Relaxed structures from a DFT study of In on Hf's site in HfZrO4 (P-1)

They can include metastable forms and reference structures, such as a clean host or a free molecule. Learned potentials proposed many of the starting structures, and made any amorphous part.

A periodic cell (Hf11InO48Zr12, charge -1), relaxed in r2SCAN:
72
Lattice="-6.0065 5.1987 -5.2178 -6.0416 -5.2094 -5.2139 -3.3502 0.0228 10.493" pbc="T T T"
O -8.517 -0.875 -6.981
Zr -10.257 0.229 -6.725
Hf -7.355 -2.4 -6.289
Hf -7.338 2.823 -6.292
O -9.065 1.758 -6.014
O -10.928 -1.277 -5.308
O -6.328 -3.95 -5.135
O -11.381 1.285 -5.061
O -6.262 1.295 -5.093
O -8.116 -1.756 -4.379
O -8.082 3.465 -4.39
Hf -9.836 -2.819 -4.115
Hf -9.809 2.392 -4.111
Zr -12.053 -0.218 -3.672
Zr -6.919 -0.229 -3.684
O -8.647 0.873 -3.406
O -10.465 -1.356 -2.697
O -5.369 -1.333 -2.662
O -5.313 3.836 -2.71
O -10.945 1.357 -2.462
O -5.83 1.361 -2.478
O -5.895 -3.889 -2.415
O -7.658 -0.875 -1.756
O -2.498 -0.859 -1.777
O -7.622 4.331 -1.768
O -12.765 -0.87 -1.749
Zr -9.372 0.223 -1.479
Zr -4.247 0.212 -1.506
Zr -14.499 0.25 -1.46
Hf -6.469 -2.392 -1.059
Hf -6.456 2.822 -1.066
O -8.211 -3.442 -0.78
O -8.178 1.749 -0.783
O -3.065 1.762 -0.811
O -10.038 -1.274 -0.077
O -4.896 -1.273 -0.074
O -5.373 1.278 0.133
O -10.489 1.283 0.156
O -7.191 3.454 0.844
O -12.337 -1.764 0.87
O -7.22 -1.745 0.851
Hf -8.952 -2.804 1.126
Hf -8.93 2.405 1.12
Zr -6.033 -0.214 1.549
Zr -0.872 -0.194 1.523
Zr -11.181 -0.204 1.576
O -7.796 -4.348 1.798
O -7.767 0.88 1.819
O -2.64 0.867 1.799
O -12.904 0.809 1.866
O -9.572 -1.339 2.536
O -4.443 -1.35 2.524
O -9.55 3.86 2.547
O -10.079 -3.818 2.764
O -10.064 1.379 2.78
O -4.938 1.366 2.753
O -6.743 -0.843 3.471
Zr -3.337 0.232 3.729
Zr -8.489 0.24 3.752
Hf -5.574 -2.37 4.169
Hf -5.566 2.825 4.173
O -7.276 -3.455 4.372
O -7.294 1.762 4.453
O -3.955 -1.261 5.129
O -9.183 -1.208 5.147
O -9.102 3.949 5.168
O -4.481 1.288 5.364
O -6.228 -1.721 6.059
In -8.034 -2.754 6.357
Hf -8.038 2.405 6.365
Zr -5.127 -0.207 6.778
O -6.882 0.874 7.059

A periodic cell (Hf11InO48Zr12, charge +1), relaxed in r2SCAN:
72
Lattice="-6.0065 5.1987 -5.2178 -6.0416 -5.2094 -5.2139 -3.3502 0.0228 10.493" pbc="T T T"
O -8.603 -0.775 -7.147
Zr -10.343 0.156 -6.578
Hf -7.413 -2.356 -6.337
Hf -7.382 2.794 -6.293
O -9.112 1.735 -6.06
O -10.954 -1.279 -5.259
O -6.289 -3.894 -5.168
O -6.273 1.302 -5.1
O -11.399 1.281 -5.007
O -8.175 -1.659 -4.476
O -8.114 3.494 -4.416
Hf -9.828 -2.813 -4.092
In -4.795 -2.63 -4.072
Hf -9.824 2.414 -4.098
Zr -6.952 -0.189 -3.694
Zr -12.075 -0.214 -3.588
O -8.644 0.918 -3.389
O -10.493 -1.348 -2.68
O -5.264 3.888 -2.709
O -5.411 -1.261 -2.625
O -5.835 1.397 -2.475
O -5.714 -3.874 -2.433
O -10.93 1.378 -2.422
O -12.85 -0.985 -1.764
O -7.717 -0.948 -1.815
O -2.521 -0.867 -1.78
O -7.605 4.312 -1.821
Zr -9.354 0.228 -1.48
Zr -4.253 0.232 -1.485
Zr -14.587 0.168 -1.433
Hf -6.469 2.819 -1.056
Hf -6.47 -2.366 -1.031
O -3.076 1.792 -0.81
O -8.116 -3.539 -0.682
O -8.131 1.717 -0.742
O -13 1.375 -0.538
O -10.027 -1.286 -0.081
O -4.909 -1.273 -0.058
O -10.414 1.283 0.163
O -5.361 1.293 0.165
O -7.26 -1.671 0.802
O -7.248 3.556 0.811
O -12.306 -1.805 0.875
O -12.986 0.801 0.864
Hf -8.899 2.405 1.147
Hf -8.931 -2.825 1.152
Zr -11.091 -0.248 1.47
Zr -0.863 -0.201 1.511
Zr -6.028 -0.221 1.569
O -2.554 0.958 1.845
O -7.721 0.927 1.886
O -7.694 -4.171 2.055
O -9.596 -1.348 2.524
O -4.426 -1.33 2.542
O -9.564 3.872 2.564
O -10.103 -3.838 2.772
O -4.903 1.342 2.776
O -10.091 1.36 2.76
O -6.809 -0.997 3.451
Zr -3.302 0.241 3.738
Zr -8.492 0.245 3.761
Hf -5.473 -2.332 4.206
Hf -5.572 2.79 4.181
O -7.262 1.681 4.506
O -3.963 -1.267 5.14
O -9.213 -1.207 5.129
O -9.138 3.916 5.186
O -4.436 1.276 5.379
O -6.278 -1.733 6.049
Hf -8.031 2.4 6.377
Zr -5.165 -0.197 6.791
O -6.893 0.871 7.087

A periodic cell (Hf11InO48Zr12, charge +3), relaxed in r2SCAN:
72
Lattice="-6.0065 5.1987 -5.2178 -6.0416 -5.2094 -5.2139 -3.3502 0.0228 10.493" pbc="T T T"
O -8.606 -0.819 -7.132
Zr -10.34 0.179 -6.63
Hf -7.433 -2.363 -6.338
Hf -7.323 2.787 -6.306
O -9.051 1.697 -6.016
O -10.957 -1.273 -5.294
O -6.429 -3.953 -5.193
O -11.396 1.283 -5.067
O -6.245 1.324 -5.1
O -8.173 -1.696 -4.458
O -8.121 3.49 -4.438
In -4.955 -2.736 -4.197
Hf -9.853 -2.821 -4.111
Hf -9.835 2.413 -4.127
Zr -12.073 -0.22 -3.657
Zr -6.937 -0.179 -3.714
O -8.643 0.921 -3.406
O -10.484 -1.361 -2.699
O -5.396 -1.312 -2.693
O -5.295 3.884 -2.711
O -5.772 -3.904 -2.476
O -10.962 1.345 -2.48
O -5.816 1.383 -2.499
O -7.675 -0.911 -1.799
O -2.513 -0.868 -1.779
O -7.668 4.285 -1.796
O -12.788 -0.871 -1.746
Zr -9.357 0.196 -1.505
Zr -4.287 0.197 -1.52
Zr -14.529 0.216 -1.447
Hf -6.462 -2.389 -1.072
Hf -6.464 2.803 -1.073
O -3.104 1.779 -0.864
O -8.157 -3.509 -0.775
O -8.164 1.731 -0.774
O -9.998 -1.297 -0.084
O -4.901 -1.28 -0.094
O -10.438 1.238 0.1
O -5.379 1.275 0.137
O -7.215 -1.723 0.828
O -12.368 -1.63 0.846
O -7.252 3.501 0.819
Hf -8.919 -2.809 1.1
Hf -8.933 2.399 1.133
Zr -11.018 -0.234 1.522
Zr -0.906 -0.216 1.51
Zr -6.014 -0.209 1.556
O -7.731 0.884 1.835
O -2.627 0.902 1.821
O -12.452 1.488 1.785
O -7.773 -4.299 1.866
O -9.572 -1.361 2.527
O -4.448 -1.367 2.535
O -9.537 3.874 2.569
O -10.123 -3.846 2.727
O -4.939 1.348 2.76
O -10.006 1.361 2.768
O -6.738 -0.906 3.589
Zr -3.382 0.213 3.736
Zr -8.451 0.257 3.773
Hf -5.548 -2.487 4.129
Hf -5.546 2.829 4.165
O -7.291 -3.482 4.507
O -7.264 1.779 4.465
O -9.241 -1.184 5.113
O -4.171 -1.272 5.196
O -9.114 3.942 5.185
O -4.461 1.306 5.36
Hf -8.027 2.433 6.362
O -6.088 -2.384 6.539
Zr -5.069 -0.114 6.851
O -6.892 0.792 6.977

A periodic cell (Hf11InO48Zr12, charge +2, atomic moments summing to 0.9 μB), relaxed in r2SCAN:
72
Lattice="-6.0065 5.1987 -5.2178 -6.0416 -5.2094 -5.2139 -3.3502 0.0228 10.493" pbc="T T T"
O -8.597 -0.784 -7.158
Zr -10.338 0.147 -6.577
Hf -7.416 -2.357 -6.329
Hf -7.397 2.79 -6.293
O -9.11 1.725 -6.059
O -10.955 -1.279 -5.257
O -6.269 -3.888 -5.179
O -6.271 1.305 -5.102
O -11.399 1.284 -5.012
O -8.182 -1.653 -4.479
O -8.121 3.504 -4.422
Hf -9.831 -2.81 -4.092
In -4.817 -2.629 -4.062
Hf -9.823 2.418 -4.1
Zr -6.961 -0.186 -3.692
Zr -12.066 -0.194 -3.6
O -8.646 0.926 -3.384
O -10.505 -1.342 -2.67
O -5.266 3.893 -2.709
O -5.415 -1.249 -2.623
O -5.834 1.402 -2.477
O -5.691 -3.87 -2.445
O -10.936 1.376 -2.421
O -7.719 -0.95 -1.812
O -2.538 -0.876 -1.806
O -7.602 4.315 -1.813
O -12.866 -0.972 -1.749
Zr -14.647 0.157 -1.461
Zr -9.343 0.226 -1.481
Zr -4.261 0.235 -1.483
Hf -6.467 2.815 -1.052
Hf -6.466 -2.361 -1.029
O -3.071 1.782 -0.805
O -8.111 -3.539 -0.678
O -8.132 1.725 -0.734
O -12.966 1.28 -0.534
O -10.02 -1.287 -0.068
O -4.906 -1.269 -0.057
O -10.41 1.286 0.166
O -5.364 1.294 0.165
O -7.252 -1.674 0.812
O -12.975 0.74 0.815
O -7.244 3.558 0.837
O -12.338 -1.736 0.852
Hf -8.92 -2.829 1.148
Hf -8.89 2.403 1.15
Zr -11.023 -0.234 1.502
Zr -0.87 -0.2 1.513
Zr -6.024 -0.217 1.569
O -7.723 0.918 1.893
O -2.547 0.966 1.85
O -7.699 -4.173 2.063
O -9.576 -1.359 2.537
O -4.422 -1.33 2.548
O -9.577 3.868 2.561
O -10.129 -3.843 2.756
O -4.902 1.343 2.771
O -10.088 1.355 2.764
O -6.802 -1.001 3.478
Zr -3.296 0.247 3.738
Zr -8.48 0.244 3.773
Hf -5.444 -2.337 4.196
Hf -5.548 2.788 4.172
O -7.255 1.71 4.501
O -3.97 -1.258 5.149
O -9.215 -1.202 5.136
O -9.153 3.919 5.184
O -4.449 1.29 5.374
O -6.289 -1.79 6.054
Hf -8.067 2.412 6.376
Zr -5.18 -0.2 6.776
O -6.888 0.9 7.064

A periodic cell (Hf11InO48Zr12, charge -3), relaxed in r2SCAN:
72
Lattice="-6.0065 5.1987 -5.2178 -6.0416 -5.2094 -5.2139 -3.3502 0.0228 10.493" pbc="T T T"
O -8.525 -0.877 -6.971
Zr -10.284 0.224 -6.729
Hf -7.373 -2.396 -6.274
Hf -7.354 2.833 -6.278
O -9.075 1.765 -6.013
O -10.931 -1.282 -5.293
O -6.35 -3.959 -5.155
O -11.392 1.292 -5.061
O -6.265 1.306 -5.092
O -8.118 -1.775 -4.353
O -8.077 3.449 -4.38
Hf -9.845 -2.819 -4.113
Hf -9.816 2.397 -4.112
Zr -12.05 -0.215 -3.671
Zr -6.924 -0.212 -3.674
O -8.674 0.857 -3.414
O -10.469 -1.361 -2.687
O -5.305 3.826 -2.7
O -5.395 -1.32 -2.645
O -10.974 1.365 -2.471
O -5.857 1.386 -2.487
O -5.929 -3.883 -2.406
O -12.779 -0.874 -1.754
O -2.511 -0.858 -1.779
O -7.622 4.347 -1.756
O -7.68 -0.855 -1.743
Zr -9.394 0.222 -1.485
Zr -4.283 0.211 -1.505
Zr -14.522 0.251 -1.467
Hf -6.477 -2.376 -1.055
Hf -6.463 2.829 -1.061
O -8.23 -3.422 -0.797
O -8.191 1.766 -0.791
O -3.084 1.777 -0.809
O -10.053 -1.275 -0.071
O -4.878 -1.282 -0.054
O -10.519 1.298 0.148
O -5.391 1.285 0.135
O -12.341 -1.77 0.872
O -7.224 -1.759 0.857
O -7.197 3.441 0.853
Hf -8.959 -2.801 1.115
Hf -8.94 2.404 1.111
Zr -0.86 -0.182 1.53
Zr -11.177 -0.199 1.594
Zr -6.031 -0.209 1.552
O -7.824 -4.365 1.778
O -2.665 0.843 1.784
O -7.794 0.864 1.802
O -12.914 0.791 1.871
O -4.439 -1.358 2.538
O -9.561 -1.346 2.54
O -9.564 3.86 2.546
O -10.096 -3.801 2.754
O -10.09 1.39 2.778
O -4.956 1.38 2.751
O -6.747 -0.838 3.466
Zr -8.51 0.24 3.749
Zr -3.347 0.233 3.721
Hf -5.573 -2.365 4.165
Hf -5.58 2.831 4.178
O -7.282 -3.451 4.346
O -7.298 1.762 4.452
O -3.939 -1.253 5.141
O -9.212 -1.19 5.149
O -9.079 3.941 5.176
O -4.5 1.289 5.36
O -6.218 -1.695 6.034
In -8.027 -2.747 6.356
Hf -8.051 2.415 6.368
Zr -5.132 -0.194 6.785
O -6.905 0.87 7.06

A periodic cell (Hf11InO48Zr12, charge -2, atomic moments summing to 0.8 μB), relaxed in r2SCAN:
72
Lattice="-6.0065 5.1987 -5.2178 -6.0416 -5.2094 -5.2139 -3.3502 0.0228 10.493" pbc="T T T"
O -8.517 -0.877 -6.979
Zr -10.268 0.224 -6.727
Hf -7.361 -2.398 -6.283
Hf -7.342 2.828 -6.284
O -9.065 1.759 -6.013
O -10.925 -1.281 -5.299
O -6.331 -3.952 -5.145
O -11.382 1.289 -5.058
O -6.259 1.298 -5.093
O -8.111 -1.764 -4.368
O -8.076 3.459 -4.387
Hf -9.834 -2.821 -4.117
Hf -9.804 2.394 -4.111
Zr -12.046 -0.219 -3.671
Zr -6.916 -0.22 -3.68
O -8.654 0.866 -3.409
O -10.46 -1.36 -2.692
O -5.376 -1.33 -2.657
O -5.303 3.828 -2.706
O -10.951 1.36 -2.464
O -5.84 1.373 -2.483
O -5.907 -3.885 -2.412
O -12.767 -0.875 -1.753
O -7.662 -0.868 -1.751
O -2.498 -0.86 -1.779
O -7.617 4.336 -1.764
Zr -14.507 0.249 -1.462
Zr -9.376 0.221 -1.483
Zr -4.26 0.21 -1.507
Hf -6.467 -2.385 -1.058
Hf -6.452 2.825 -1.065
O -8.213 -3.436 -0.787
O -8.178 1.754 -0.786
O -3.069 1.768 -0.811
O -10.04 -1.275 -0.075
O -4.884 -1.28 -0.065
O -5.378 1.28 0.135
O -10.495 1.288 0.152
O -7.191 3.449 0.847
O -12.335 -1.767 0.871
O -7.218 -1.75 0.853
Hf -8.951 -2.805 1.119
Hf -8.929 2.403 1.116
Zr -6.024 -0.213 1.548
Zr -0.857 -0.19 1.526
Zr -11.178 -0.203 1.585
O -7.803 -4.355 1.791
O -7.773 0.872 1.812
O -2.646 0.856 1.792
O -12.903 0.806 1.869
O -4.436 -1.355 2.531
O -9.563 -1.344 2.535
O -9.552 3.859 2.544
O -10.084 -3.811 2.757
O -10.071 1.383 2.778
O -4.942 1.372 2.752
O -6.741 -0.844 3.468
Zr -3.336 0.231 3.723
Zr -8.496 0.239 3.751
Hf -5.57 -2.369 4.168
Hf -5.568 2.827 4.175
O -7.272 -3.456 4.361
O -7.291 1.759 4.453
O -3.944 -1.259 5.134
O -9.19 -1.203 5.147
O -9.084 3.941 5.171
O -4.485 1.288 5.361
O -6.218 -1.713 6.049
In -8.024 -2.752 6.356
Hf -8.041 2.408 6.367
Zr -5.126 -0.2 6.781
O -6.889 0.87 7.058

A periodic cell (Hf23InO96Zr24, charge -1), relaxed in r2SCAN:
144
Lattice="4.2063 -10.4216 -5.2528 -4.2767 -10.3946 5.2606 -6.9153 -0.0147 -10.4522" pbc="T T T"
Zr -3.582 -10.629 -14.178
O -2.564 -9.123 -12.897
O -4.338 -11.313 -12.253
O -4.334 -6.105 -12.25
Zr -0.922 -10.202 -11.996
Hf -3.159 -12.813 -11.553
Hf -3.14 -7.619 -11.55
O -4.88 -13.884 -11.259
O -4.876 -8.682 -11.259
O -6.784 -16.849 -10.582
O -6.72 -11.696 -10.561
O -1.589 -11.708 -10.577
O -6.708 -6.498 -10.562
O -6.67 -1.297 -10.561
O -2.04 -9.141 -10.328
O -3.904 -12.162 -9.646
O -3.89 -6.962 -9.64
In -5.628 -18.397 -9.364
Hf -5.627 -13.234 -9.356
Hf -5.612 -8.035 -9.364
Hf -0.473 -8.035 -9.378
Hf -5.592 -2.829 -9.362
Zr -7.868 -15.848 -8.916
Zr -2.718 -15.845 -8.947
Zr -7.848 -10.641 -8.922
Zr -2.706 -10.643 -8.939
Zr -7.831 -5.436 -8.922
Zr -2.691 -5.445 -8.942
O -4.465 -14.752 -8.657
O 0.692 -9.554 -8.678
O -4.436 -9.547 -8.659
O -4.424 -4.349 -8.661
O -1.122 -11.774 -7.964
O -6.24 -6.567 -7.954
O -1.104 -6.575 -7.961
O -6.322 -16.949 -7.892
O -6.255 -11.771 -7.946
O -6.229 -1.382 -7.943
O -6.768 -14.258 -7.708
O -1.62 -14.254 -7.723
O -6.733 -9.067 -7.723
O -1.611 -9.062 -7.723
O -6.731 -3.861 -7.712
O -3.442 -16.487 -7.014
O -8.564 -11.302 -7.008
O -3.425 -11.29 -7.016
O 1.702 -11.291 -7.039
O -8.545 -6.069 -7.004
O -3.404 -6.086 -7.019
Zr -0.029 -10.193 -6.753
Zr -5.186 -15.407 -6.736
Zr -5.16 -10.196 -6.736
Zr -5.14 -4.988 -6.738
Hf -2.284 -18.006 -6.317
Hf -7.398 -12.805 -6.295
Hf -2.263 -12.805 -6.311
Hf -7.373 -7.595 -6.305
Hf -2.243 -7.601 -6.312
O -9.071 -8.683 -6.096
O 1.149 -8.666 -6.055
O -4.002 -19.073 -6.019
O -9.121 -13.878 -6.006
O -3.984 -13.874 -6.029
O -3.959 -8.677 -6.03
O -3.943 -3.472 -6.026
O -5.84 -16.897 -5.307
O -0.712 -16.896 -5.347
O -5.826 -11.697 -5.332
O -0.694 -11.692 -5.343
O -5.76 -6.48 -5.342
O -0.677 -6.486 -5.346
O -6.305 -14.345 -5.093
O -1.17 -14.338 -5.112
O -6.274 -9.137 -5.103
O -1.16 -9.139 -5.111
O -6.266 -3.923 -5.101
O -1.136 -3.935 -5.114
O -3.028 -17.357 -4.409
O -8.135 -12.179 -4.389
O -3.015 -12.153 -4.41
O 2.121 -12.151 -4.433
O -2.991 -6.953 -4.41
O 2.121 -6.953 -4.432
O -8.03 -6.93 -4.418
O -2.974 -1.751 -4.41
Hf -4.741 -13.225 -4.129
Hf 0.405 -13.224 -4.147
Hf -4.721 -8.018 -4.131
Hf 0.414 -8.027 -4.145
Hf -4.7 -2.814 -4.129
Zr -1.836 -15.838 -3.702
Zr -6.971 -10.626 -3.679
Zr -1.822 -10.634 -3.703
Zr -1.803 -5.43 -3.705
O -3.569 -14.738 -3.422
O 1.562 -14.743 -3.449
O -8.687 -9.606 -3.378
O -3.552 -9.536 -3.425
O 1.568 -9.546 -3.444
O -3.534 -4.333 -3.424
O -0.251 -16.971 -2.738
O -5.36 -11.769 -2.706
O -0.24 -11.769 -2.73
O -5.341 -6.557 -2.71
O -0.225 -6.565 -2.73
O -0.764 -19.457 -2.511
O -5.873 -14.255 -2.474
O -0.742 -14.254 -2.492
O -0.73 -9.053 -2.494
O -5.853 -9.045 -2.479
O -0.712 -3.848 -2.495
O -2.562 -16.481 -1.785
O -2.542 -11.279 -1.782
O -2.522 -6.072 -1.781
O -7.66 -11.286 -1.744
Zr -4.286 -15.387 -1.498
Zr 0.839 -15.387 -1.515
Zr -4.276 -10.183 -1.505
Zr 0.862 -10.189 -1.522
Zr -4.253 -4.975 -1.499
Zr 0.873 -4.983 -1.519
Hf -1.385 -18.005 -1.073
Hf -6.499 -12.793 -1.056
Hf -1.372 -12.795 -1.075
Hf -1.359 -7.593 -1.08
Hf -1.333 -2.379 -1.076
O -3.097 -13.864 -0.791
O -3.084 -8.658 -0.803
O -3.058 -3.454 -0.796
O -4.932 -11.679 -0.088
O -0.357 -19.553 0.085
O -0.286 -14.308 0.13
O -5.402 -9.125 0.133
O -0.274 -9.125 0.12
O -0.25 -3.922 0.122
O -2.126 -12.149 0.822
O -2.109 -6.944 0.822
Hf -3.847 -13.216 1.115
Hf -3.832 -8.016 1.104
Zr -6.057 -10.622 1.552
O -2.687 -14.728 1.821
O -2.675 -9.547 1.783
O -4.482 -11.758 2.527
Zr -3.376 -10.158 3.741

A periodic cell (Hf23InO96Zr24, charge +1), relaxed in r2SCAN:
144
Lattice="4.2063 -10.4216 -5.2528 -4.2767 -10.3946 5.2606 -6.9153 -0.0147 -10.4522" pbc="T T T"
Zr -3.573 -10.642 -14.194
O -2.373 -9.108 -12.936
O -4.296 -11.307 -12.269
O -4.364 -6.117 -12.259
Zr -0.994 -10.276 -11.869
Hf -3.18 -12.841 -11.546
Hf -3.147 -7.591 -11.534
O -4.87 -13.919 -11.248
O -4.832 -8.708 -11.244
O -6.788 -16.847 -10.586
O -6.715 -11.699 -10.557
O -1.609 -11.716 -10.551
O -6.706 -6.511 -10.553
O -6.695 -1.335 -10.563
O -2.055 -9.157 -10.309
O -3.889 -6.949 -9.653
O -3.916 -12.167 -9.648
Hf -5.64 -13.231 -9.351
Hf -5.607 -8.034 -9.364
Hf -0.483 -8.026 -9.384
Hf -5.581 -2.843 -9.365
In -5.722 -18.254 -9.306
Zr -7.91 -15.81 -8.916
Zr -2.733 -15.841 -8.929
Zr -2.719 -10.656 -8.909
Zr -7.844 -10.636 -8.9
Zr -7.833 -5.455 -8.92
Zr -2.681 -5.437 -8.94
O 0.683 -9.546 -8.696
O -4.419 -4.351 -8.657
O -4.468 -14.752 -8.648
O -4.424 -9.537 -8.649
O -1.119 -11.79 -7.959
O -1.099 -6.575 -7.969
O -6.181 -1.348 -7.951
O -6.362 -16.887 -7.857
O -6.264 -11.751 -7.944
O -6.224 -6.55 -7.938
O -1.622 -14.277 -7.72
O -6.771 -14.243 -7.713
O -1.602 -9.066 -7.72
O -6.716 -9.039 -7.709
O -6.731 -3.854 -7.709
O 1.691 -11.319 -7.07
O -3.46 -16.501 -7.025
O -8.62 -11.384 -7.044
O -3.42 -11.299 -7.01
O -8.599 -6.21 -7.018
O -3.39 -6.069 -7.015
Zr -0.029 -10.201 -6.755
Zr -5.184 -15.393 -6.728
Zr -5.13 -10.179 -6.747
Zr -5.115 -4.967 -6.745
Hf -2.296 -18.024 -6.332
Hf -7.412 -12.824 -6.303
Hf -2.245 -12.817 -6.304
Hf -7.264 -7.552 -6.285
Hf -2.22 -7.594 -6.316
O -4.041 -19.093 -6.104
O -3.962 -3.42 -6.057
O -9.118 -13.906 -5.987
O -3.97 -13.879 -6.025
O -3.93 -8.664 -6.034
O 1.167 -8.692 -6.047
O -8.786 -9.029 -5.816
O -0.719 -16.909 -5.352
O -5.842 -16.904 -5.307
O -5.81 -11.697 -5.342
O -0.683 -11.697 -5.34
O -5.759 -6.477 -5.339
O -0.658 -6.473 -5.345
O -6.289 -14.35 -5.1
O -1.168 -14.346 -5.106
O -6.198 -9.134 -5.112
O -1.143 -9.133 -5.108
O -6.257 -3.928 -5.091
O -1.161 -3.899 -5.138
O 2.127 -6.941 -4.45
O -3.024 -1.69 -4.489
O -3.04 -17.374 -4.437
O -8.101 -12.211 -4.388
O -3.009 -12.151 -4.415
O 2.115 -12.137 -4.435
O -8.765 -9.619 -4.431
O -8.06 -6.944 -4.432
O -2.976 -6.937 -4.42
Hf -4.713 -13.246 -4.135
Hf 0.402 -13.233 -4.135
Hf -4.677 -8.011 -4.123
Hf 0.425 -8.027 -4.14
Hf -4.694 -2.83 -4.116
Zr -6.866 -10.665 -3.792
Zr -1.843 -15.853 -3.713
Zr -1.807 -10.639 -3.705
Zr -1.79 -5.42 -3.715
O -3.568 -14.748 -3.424
O 1.584 -14.735 -3.417
O -3.532 -9.52 -3.409
O 1.63 -9.513 -3.425
O -3.523 -4.319 -3.426
O -0.265 -16.98 -2.74
O -5.369 -11.764 -2.734
O -0.225 -11.768 -2.723
O -5.351 -6.568 -2.711
O -0.222 -6.562 -2.731
O -0.771 -19.48 -2.517
O -0.738 -14.262 -2.493
O -5.873 -14.24 -2.481
O -5.879 -9.067 -2.508
O -0.7 -9.063 -2.491
O -0.723 -3.839 -2.504
O -7.729 -11.183 -1.91
O -2.573 -16.492 -1.8
O -2.553 -11.296 -1.809
O -2.533 -6.099 -1.805
Zr -4.29 -15.376 -1.497
Zr 0.83 -15.391 -1.522
Zr -4.266 -10.18 -1.509
Zr 0.877 -10.191 -1.515
Zr -4.253 -4.998 -1.497
Zr 0.854 -4.985 -1.512
Hf -1.406 -18.005 -1.089
Hf -6.531 -12.752 -1.102
Hf -1.37 -12.784 -1.078
Hf -1.353 -7.597 -1.08
Hf -1.363 -2.407 -1.076
O -3.086 -13.873 -0.781
O -3.059 -3.48 -0.775
O -3.046 -8.715 -0.747
O -4.962 -11.671 -0.113
O -0.286 -19.535 0.051
O -0.296 -14.301 0.128
O -5.398 -9.118 0.122
O -0.255 -9.128 0.128
O -0.256 -3.941 0.125
O -2.168 -12.07 0.785
O -2.132 -6.907 0.786
Hf -3.858 -13.201 1.09
Hf -3.827 -8.01 1.113
Zr -6.081 -10.607 1.532
O -2.693 -14.69 1.83
O -2.583 -9.398 1.978
O -4.478 -11.737 2.518
Zr -3.439 -10.249 3.735

A periodic cell (Hf11InO48Zr12, charge +1), relaxed in HSE06:
72
Lattice="-6.0065 5.1987 -5.2178 -6.0416 -5.2094 -5.2139 -3.3502 0.0228 10.493" pbc="T T T"
O -8.618 -0.759 -7.165
Zr -10.346 0.153 -6.577
Hf -7.413 -2.357 -6.337
Hf -7.387 2.792 -6.295
O -9.118 1.719 -6.053
O -10.957 -1.272 -5.263
O -6.278 -3.899 -5.168
O -6.271 1.291 -5.097
O -11.399 1.269 -5.003
O -8.176 -1.641 -4.488
O -8.108 3.512 -4.421
Hf -9.827 -2.814 -4.09
In -4.799 -2.626 -4.078
Hf -9.818 2.413 -4.097
Zr -6.954 -0.191 -3.691
Zr -12.079 -0.216 -3.582
O -8.627 0.922 -3.376
O -10.504 -1.339 -2.678
O -5.283 3.894 -2.704
O -5.415 -1.257 -2.636
O -5.822 1.383 -2.472
O -5.69 -3.878 -2.435
O -10.918 1.365 -2.423
O -12.863 -0.984 -1.775
O -7.722 -0.947 -1.829
O -2.537 -0.871 -1.794
O -7.619 4.313 -1.833
Zr -9.349 0.228 -1.487
Zr -4.249 0.232 -1.489
Zr -14.584 0.166 -1.435
Hf -6.472 2.818 -1.057
Hf -6.469 -2.367 -1.036
O -3.077 1.777 -0.801
O -8.12 -3.551 -0.68
O -8.133 1.705 -0.735
O -13.009 1.361 -0.509
O -10.028 -1.275 -0.083
O -4.91 -1.265 -0.065
O -10.41 1.272 0.164
O -5.358 1.28 0.168
O -7.256 -1.661 0.796
O -7.245 3.565 0.808
O -12.301 -1.793 0.866
O -12.981 0.821 0.867
Hf -8.927 -2.831 1.154
Hf -8.897 2.4 1.152
Zr -11.09 -0.248 1.468
Zr -0.855 -0.195 1.514
Zr -6.031 -0.223 1.572
O -7.705 0.926 1.901
O -2.535 0.963 1.86
O -7.684 -4.175 2.068
O -9.607 -1.341 2.523
O -4.438 -1.321 2.54
O -9.576 3.881 2.566
O -10.091 -3.852 2.776
O -10.077 1.349 2.762
O -4.891 1.334 2.775
O -6.821 -0.994 3.439
Zr -3.302 0.24 3.734
Zr -8.488 0.242 3.758
Hf -5.489 -2.338 4.202
Hf -5.575 2.79 4.176
O -7.267 1.672 4.511
O -3.976 -1.264 5.137
O -9.206 -1.202 5.129
O -9.143 3.928 5.183
O -4.435 1.267 5.381
O -6.292 -1.712 6.047
Hf -8.031 2.403 6.381
Zr -5.169 -0.198 6.797
O -6.876 0.881 7.102
